Relaxed structures: Pnnm FeP2(010) on P3221 SiO2(10-10)

2 cells of FeP2(010) on 1 of SiO2(10-10), with [100] along [1-210]; the film is strained by −0.7% and −0.9% in the plane and +0.4% along its normal. The learned potential PET-MAD placed the film on the substrate, for up to three pairs of terminations. DFT then relaxed up to 6 Å on each side of the interface, with the rest of the substrate held and the rest of the film rigid, and the same atoms of each slab alone.

The interface (16 Fe, 30 O, 32 P and 15 Si atoms), relaxed in r2SCAN+rVV10:
93
Lattice="4.874 0 0 0 5.3827 0 0 0 57.6" pbc="T T F"
O 4.473 4.505 7.062
Si 4.843 3.753 8.313
O 4.135 2.419 8.855
O 1.075 4.196 9.409
O 2.128 1.178 9.999
Si 3.595 1.794 10.245
Si 1.16 5.38 10.521
O 4.555 0.599 10.751
O 3.562 2.972 11.347
O 1.696 4.76 11.904
Si 2.619 3.579 12.508
O 1.676 2.396 13.072
O 3.544 4.193 13.672
O 4.529 1.19 14.241
Si 1.132 1.794 14.467
Si 3.569 0 14.767
O 2.092 0.604 14.993
O 1.107 2.984 15.561
O 4.112 4.779 16.159
Si 0.173 3.588 16.727
O 4.112 2.398 17.296
O 1.107 4.193 17.893
O 2.092 1.19 18.462
Si 3.569 1.794 18.688
Si 1.132 0 18.988
O 4.529 0.604 19.214
O 3.544 2.984 19.782
O 1.675 4.779 20.38
Si 2.61 3.588 20.948
O 1.675 2.398 21.517
O 3.544 4.193 22.115
O 4.529 1.19 22.683
Si 1.132 1.794 22.909
Si 3.572 0.005 23.204
O 2.091 0.594 23.403
O 1.061 2.946 24.043
O 4.149 4.804 24.594
Si 0.04 3.501 25.163
O 3.823 2.387 25.573
O 2.115 0.693 26.386
O 0.824 3.862 26.523
Si 3.366 1.575 26.884
Si 1.108 5.231 27.337
O 4.579 0.68 27.476
O 2.82 2.549 28.078
P 1.91 5.08 29.411
P 2.015 2.432 29.508
Fe 0.441 1.119 30.211
Fe 0.442 3.691 30.227
P 3.692 2.408 30.917
P 3.743 5.086 30.856
P 1.222 1.063 32.226
P 1.217 3.735 32.239
Fe 2.819 5.085 32.917
Fe 2.825 2.396 32.95
P 4.422 1.049 33.692
P 4.42 3.741 33.703
P 2.004 2.395 35.021
P 2.004 5.086 35.021
Fe 0.394 1.046 35.761
Fe 0.394 3.738 35.761
P 3.66 2.394 36.504
P 3.66 5.085 36.504
P 1.222 1.05 37.842
P 1.222 3.741 37.842
Fe 2.829 2.394 38.585
Fe 2.829 5.085 38.585
P 4.441 1.048 39.323
P 4.441 3.739 39.323
P 2.004 2.395 40.667
P 2.004 5.086 40.667
Fe 0.394 1.046 41.407
Fe 0.394 3.738 41.407
P 3.66 2.394 42.15
P 3.66 5.085 42.15
P 1.222 1.05 43.488
P 1.222 3.741 43.488
Fe 2.829 2.394 44.231
Fe 2.829 5.085 44.231
P 4.441 1.048 44.969
P 4.441 3.739 44.969
P 1.99 2.397 46.293
P 1.99 5.088 46.293
Fe 0.399 1.05 47.029
Fe 0.399 3.741 47.029
P 3.669 2.396 47.756
P 3.669 5.087 47.756
P 1.276 1.055 49.116
P 1.276 3.747 49.116
Fe 2.908 2.398 49.741
Fe 2.908 5.09 49.741
P 4.476 1.059 50.601
P 4.476 3.751 50.601

The strained slab of Pnnm FeP2(010) alone (16 Fe and 32 P atoms), relaxed in r2SCAN+rVV10:
48
Lattice="4.874 0 0 0 5.3827 0 0 0 34.56" pbc="T T F"
P 1.964 2.356 6.59
P 1.966 5.046 6.583
Fe 0.403 1.008 7.522
Fe 0.403 3.702 7.523
P 3.605 2.355 8.116
P 3.603 5.046 8.116
P 1.186 1.009 9.495
P 1.186 3.701 9.496
Fe 2.785 2.355 10.231
Fe 2.784 5.046 10.231
P 4.385 1.009 10.968
P 4.385 3.7 10.968
P 1.962 2.357 12.305
P 1.962 5.048 12.305
Fe 0.352 1.008 13.045
Fe 0.352 3.699 13.045
P 3.618 2.355 13.788
P 3.618 5.047 13.788
P 1.179 1.012 15.126
P 1.179 3.703 15.126
Fe 2.787 2.355 15.869
Fe 2.787 5.047 15.869
P 4.399 1.009 16.608
P 4.399 3.701 16.608
P 1.962 2.357 17.951
P 1.962 5.048 17.951
Fe 0.352 1.008 18.691
Fe 0.352 3.699 18.691
P 3.618 2.355 19.434
P 3.618 5.047 19.434
P 1.179 1.012 20.772
P 1.179 3.703 20.772
Fe 2.787 2.355 21.515
Fe 2.787 5.047 21.515
P 4.399 1.009 22.254
P 4.399 3.701 22.254
P 1.947 2.358 23.578
P 1.947 5.05 23.578
Fe 0.356 1.011 24.313
Fe 0.356 3.703 24.313
P 3.627 2.357 25.04
P 3.627 5.048 25.04
P 1.233 1.017 26.4
P 1.233 3.708 26.4
Fe 2.865 2.36 27.025
Fe 2.865 5.051 27.025
P 4.433 1.021 27.885
P 4.433 3.712 27.885

The interface (16 Fe, 30 O, 32 P and 15 Si atoms), relaxed in r2SCAN+rVV10:
93
Lattice="4.874 0 0 0 5.3827 0 0 0 56" pbc="T T F"
O 0.984 3.945 6.719
O 2.753 0.761 6.958
Si 1.468 5.165 7.509
Si 3.839 1.584 7.726
O 0.406 1.032 7.815
O 3.558 2.802 8.671
O 1.97 4.863 9.073
Si 2.636 3.586 9.768
O 1.626 2.469 10.343
O 3.572 4.16 10.954
O 4.532 1.18 11.478
Si 1.129 1.802 11.723
Si 3.569 0 12.023
O 2.092 0.604 12.249
O 1.107 2.984 12.818
O 4.112 4.779 13.416
Si 0.173 3.588 13.984
O 4.112 2.398 14.552
O 1.107 4.193 15.15
O 2.092 1.19 15.718
Si 3.569 1.794 15.944
Si 1.132 0 16.244
O 4.529 0.604 16.47
O 3.544 2.984 17.039
O 1.675 4.779 17.637
Si 2.61 3.588 18.205
O 1.675 2.398 18.773
O 3.544 4.193 19.371
O 4.529 1.19 19.939
Si 1.132 1.794 20.165
Si 3.569 0 20.465
O 2.092 0.604 20.691
O 1.107 2.984 21.26
O 4.142 4.805 21.856
Si 0.199 3.614 22.431
O 4.12 2.501 23.085
O 1.171 4.179 23.579
O 2.119 1.204 23.946
Si 3.555 1.778 24.401
Si 1.21 0.046 24.591
O 4.588 0.604 24.847
O 3.323 2.748 25.674
O 1.969 4.954 25.936
Si 2.46 3.623 26.748
O 0.983 2.709 26.917
P 0.049 5.357 28.068
P 0.155 2.642 28.281
Fe 3.395 3.929 28.875
Fe 3.427 1.254 28.978
P 1.749 5.298 29.571
P 1.818 2.619 29.687
P 4.229 1.238 30.971
P 4.219 3.948 30.968
Fe 0.953 2.591 31.719
Fe 0.954 5.272 31.713
P 2.552 1.236 32.445
P 2.56 3.935 32.457
P 0.125 2.583 33.788
P 0.125 5.275 33.788
Fe 3.39 1.235 34.528
Fe 3.39 3.926 34.528
P 1.781 2.582 35.271
P 1.781 5.274 35.271
P 4.217 1.239 36.609
P 4.217 3.93 36.609
Fe 0.951 2.582 37.352
Fe 0.951 5.274 37.352
P 2.563 1.236 38.09
P 2.563 3.928 38.09
P 0.125 2.583 39.434
P 0.125 5.275 39.434
Fe 3.39 1.235 40.174
Fe 3.39 3.926 40.174
P 1.781 2.582 40.917
P 1.781 5.274 40.917
P 4.217 1.239 42.255
P 4.217 3.93 42.255
Fe 0.951 2.582 42.998
Fe 0.951 5.274 42.998
P 2.563 1.236 43.736
P 2.563 3.928 43.736
P 0.111 2.585 45.061
P 0.111 5.276 45.061
Fe 3.394 1.238 45.796
Fe 3.394 3.93 45.796
P 1.791 2.584 46.523
P 1.791 5.275 46.523
P 4.271 1.244 47.883
P 4.271 3.935 47.883
Fe 1.029 2.587 48.508
Fe 1.029 5.278 48.508
P 2.597 1.248 49.368
P 2.597 3.939 49.368
